Relaxed structures: SrHf0.75Ti0.25O3/Ba0.5Sr0.5ZrO3 on Ba0.5Sr0.5Zr0.75Sn0.25O3(001)

Each layer is strained to the substrate's lattice, and an alloy is one ordered cell. In a superlattice, the layers' middles were held while the interfaces relaxed.

Bulk Ba0.5Sr0.5ZrO3, strained in its (001) plane, started from a⁻a⁻c⁺ tilts (Ba0.5Sr0.5ZrO3), relaxed in r2SCAN:
{"group": "P2_1/m", "cell": {"a": 5.855, "b": 8.346, "c": 5.855, "beta": 90.0}, "sites": [["Ba", "2e", 0.4932, 0.25, 0.0068], ["O", "2e", 0.0296, 0.75, 0.0448], ["O", "2e", 0.4549, 0.75, 0.4707], ["O", "4f", 0.2211, 0.0366, 0.2789], ["O", "4f", 0.2739, 0.0002, 0.7739], ["Sr", "2e", 0.0087, 0.75, 0.4912], ["Zr", "2a", 0, 0, 0], ["Zr", "2d", 0.5, 0, 0.5]]}

Bulk Ba0.5Sr0.5ZrO3, strained in its (001) plane, started from a⁻a⁻c⁻ tilts (Ba0.5Sr0.5ZrO3), relaxed in r2SCAN:
{"group": "P2/c", "cell": {"a": 5.855, "b": 5.855, "c": 8.381, "beta": 90.19}, "sites": [["Ba", "2e", 0, 0.4998, 0.75], ["O", "2e", 0, 0.0244, 0.75], ["O", "2f", 0.5, 0.4648, 0.75], ["O", "4g", 0.2161, 0.2841, 0.0123], ["O", "4g", 0.2907, 0.2094, 0.4853], ["Sr", "2f", 0.5, 0.0071, 0.75], ["Zr", "2a", 0, 0, 0], ["Zr", "2b", 0.5, 0.5, 0]]}

A superlattice of the two layers (5 Ba, 10 Hf, 72 O, 19 Sr, 3 Ti and 11 Zr atoms), relaxed in r2SCAN:
120
Lattice="5.855 0 0 0 5.855 0 -0.0131 -0.01 48.8843" pbc="T T T"
Zr 0.013 5.852 0.024
O 4.244 1.313 0.093
O 4.59 4.181 0.33
O 0.22 0.203 2.1
Sr 0.014 2.831 2.111
O 2.614 2.827 2.068
Ba 2.964 5.796 2.072
O 4.55 4.219 3.878
O 4.255 1.328 4.109
Zr 2.914 2.925 4.164
O 1.596 4.524 4.23
Zr 5.852 5.84 4.18
O 1.29 1.626 4.474
Ba 2.89 0.043 6.258
Sr 5.807 2.981 6.26
O 3.199 3.076 6.255
O 5.662 5.605 6.264
O 1.294 1.633 8.041
Zr 0 0 8.346
O 4.251 1.324 8.348
Zr 2.928 2.928 8.346
O 1.604 4.531 8.345
O 4.561 4.222 8.652
O 0.173 0.262 10.433
O 2.663 2.756 10.433
Sr 0.051 2.876 10.433
Ba 2.967 5.815 10.433
O 4.561 4.222 12.214
Zr 0 0 12.52
O 4.251 1.324 12.518
Zr 2.928 2.928 12.52
O 1.604 4.531 12.521
O 1.294 1.633 12.825
Ba 2.888 0.04 14.606
Sr 5.804 2.979 14.606
O 3.192 3.099 14.606
O 5.682 5.593 14.606
O 1.292 1.628 16.393
O 1.603 4.53 16.635
Zr 2.913 2.927 16.696
Zr 0.001 5.836 16.694
O 4.26 1.333 16.757
O 4.553 4.22 16.99
Sr 0.013 2.821 18.746
O 0.237 0.197 18.778
O 2.599 2.843 18.787
Ba 2.963 5.797 18.789
O 4.622 4.18 20.535
O 4.237 1.297 20.735
Zr 0.007 0.009 20.87
Zr 2.957 2.938 20.876
O 1.665 4.58 21.106
O 1.318 1.63 21.176
Sr 2.908 0.145 22.93
O 3.33 2.926 22.929
Sr 0.028 3.059 22.899
O 5.457 5.7 22.907
O 1.308 1.629 24.628
O 1.623 4.554 24.697
Hf -0.005 0.007 24.926
Hf 2.933 2.943 24.961
O 4.226 1.303 25.188
O 4.545 4.242 25.269
O 0.397 0.107 26.936
Sr 5.836 2.833 27.002
O 2.569 2.94 27.022
Sr 2.944 5.765 26.995
O 4.303 1.441 28.706
O 4.412 4.302 28.674
Ti 2.927 2.918 28.939
Hf 0.002 5.848 28.93
O 1.446 1.549 29.201
O 1.546 4.413 29.162
Sr 2.91 0.093 30.881
O 3.277 2.898 30.86
Sr 0.017 3.015 30.876
O 5.456 5.77 30.921
O 1.299 1.625 32.639
O 1.623 4.548 32.671
Hf -0.005 -0.004 32.926
Hf 2.922 2.924 32.926
O 4.222 1.3 33.181
O 4.545 4.222 33.213
O 0.393 0.08 34.928
Sr 5.829 2.831 34.976
O 2.569 2.953 34.993
Sr 2.936 5.752 34.972
O 4.297 1.435 36.682
O 4.405 4.296 36.657
Hf -0.007 -0.005 36.916
Ti 2.92 2.922 36.916
O 1.544 4.41 37.149
O 1.435 1.548 37.175
O 3.272 2.892 38.838
Sr 2.905 0.092 38.859
Sr 0.012 3.013 38.856
O 5.448 5.765 38.904
O 1.296 1.622 40.609
O 1.621 4.546 40.665
Hf -0.009 -0.004 40.906
Hf 2.919 2.92 40.905
O 4.217 1.295 41.153
O 4.543 4.219 41.196
O 0.382 0.105 42.909
Sr 2.93 5.766 42.95
Sr 5.825 2.831 42.961
O 2.569 2.913 42.971
O 4.386 4.309 44.608
O 4.306 1.44 44.717
Hf -0.012 -0.007 44.899
Ti 2.905 2.936 44.894
O 1.529 4.392 45.086
O 1.439 1.532 45.179
Sr 2.917 0.059 46.829
Sr -0.006 2.997 46.847
O 3.244 2.989 46.81
O 5.475 5.666 46.89
O 1.32 1.604 48.596
O 1.642 4.543 48.707
Hf 2.932 2.914 48.876
